Relaxed structures: InAs0.875Sb0.125/In0.0625Al0.9375As0.5625Sb0.4375 on GaSb(001)

Each layer is strained to the substrate's lattice, and an alloy is one quasirandom cell.

A superlattice of the two layers (Al22As36In26Sb12), relaxed in r2SCAN:
96
Lattice="8.6394 0 0 0 8.6394 0 0 0 35.607" pbc="T T T"
In 0.097 4.234 0.69
In 4.231 4.314 0.678
In 4.344 0.009 0.755
In 8.611 0.07 0.815
As 2.176 0.01 2.292
As 6.46 0.016 2.346
As 2.169 4.308 2.308
Sb 6.479 4.314 2.302
In 2.189 2.151 3.849
In 2.157 6.487 3.835
In 6.449 2.091 3.95
In 6.482 6.559 3.935
As 0.023 2.149 5.374
As 0.024 6.493 5.418
As 4.296 6.49 5.421
As 4.294 2.15 5.458
In 0.012 0.025 6.925
In 0.003 4.296 6.911
In 4.318 4.329 6.963
In 4.306 8.63 6.976
As 2.136 0.02 8.465
As 6.502 0.018 8.468
As 2.138 4.299 8.472
As 6.503 4.3 8.474
In 2.071 6.493 9.94
In 2.151 2.143 10.024
In 6.487 2.155 10.05
In 6.575 6.482 9.97
As 0.018 2.141 11.584
As 4.3 2.12 11.566
As 0.023 6.502 11.58
Sb 4.305 6.504 11.575
In 4.219 4.217 13.13
In 0.082 4.322 13.075
In 0.019 0.003 13.163
In 4.302 0.086 13.254
As 6.503 0.018 14.719
As 2.145 4.305 14.728
Sb 6.478 4.31 14.716
As 2.135 0.015 14.78
In 6.497 2.072 16.343
In 2.142 2.182 16.306
In 2.184 6.458 16.287
In 6.446 6.575 16.322
As 8.629 6.398 17.803
As 4.323 2.134 17.854
As 8.636 2.234 17.861
As 4.319 6.508 17.898
Al 4.416 4.296 19.138
Al 4.313 0.026 19.214
Al 8.526 4.332 19.179
In 0.014 8.618 19.261
As 6.362 0.009 20.626
Sb 2.172 4.315 20.592
As 6.451 4.309 20.599
As 2.285 0.017 20.651
Al 6.367 6.498 21.915
Al 2.186 2.061 22.047
Al 6.45 2.135 21.965
Al 2.286 6.59 21.999
As 4.337 2.123 23.347
As 8.622 2.091 23.314
As 4.346 6.525 23.375
Sb 8.627 6.521 23.373
Al 4.324 4.312 24.581
Al 0 4.174 24.681
Al 4.338 0.022 24.76
Al 8.625 0.12 24.857
As 6.445 0.051 26.147
As 2.197 0.048 26.156
Sb 2.205 4.285 26.159
Sb 6.439 4.286 26.159
Al 2.184 6.593 27.541
Al 6.457 6.611 27.511
Al 6.349 2.043 27.632
Al 2.3 2.059 27.658
Sb 8.625 2.186 29.029
Sb 8.619 6.451 29.029
As 4.345 2.092 29.111
Sb 4.341 6.529 29.112
Al 4.416 4.192 30.48
Al 4.339 0.111 30.633
Al 8.517 4.312 30.598
In 8.626 0.002 30.742
Sb 2.189 4.291 31.973
As 6.424 4.28 31.99
As 2.301 0.046 32.067
As 6.341 0.032 32.116
Al 6.332 6.463 33.327
Al 6.449 2.168 33.433
Al 2.316 6.587 33.368
Al 2.181 2.069 33.481
As 8.634 2.113 34.729
Sb 0.001 6.512 34.694
As 4.318 2.147 34.778
As 4.326 6.495 34.785
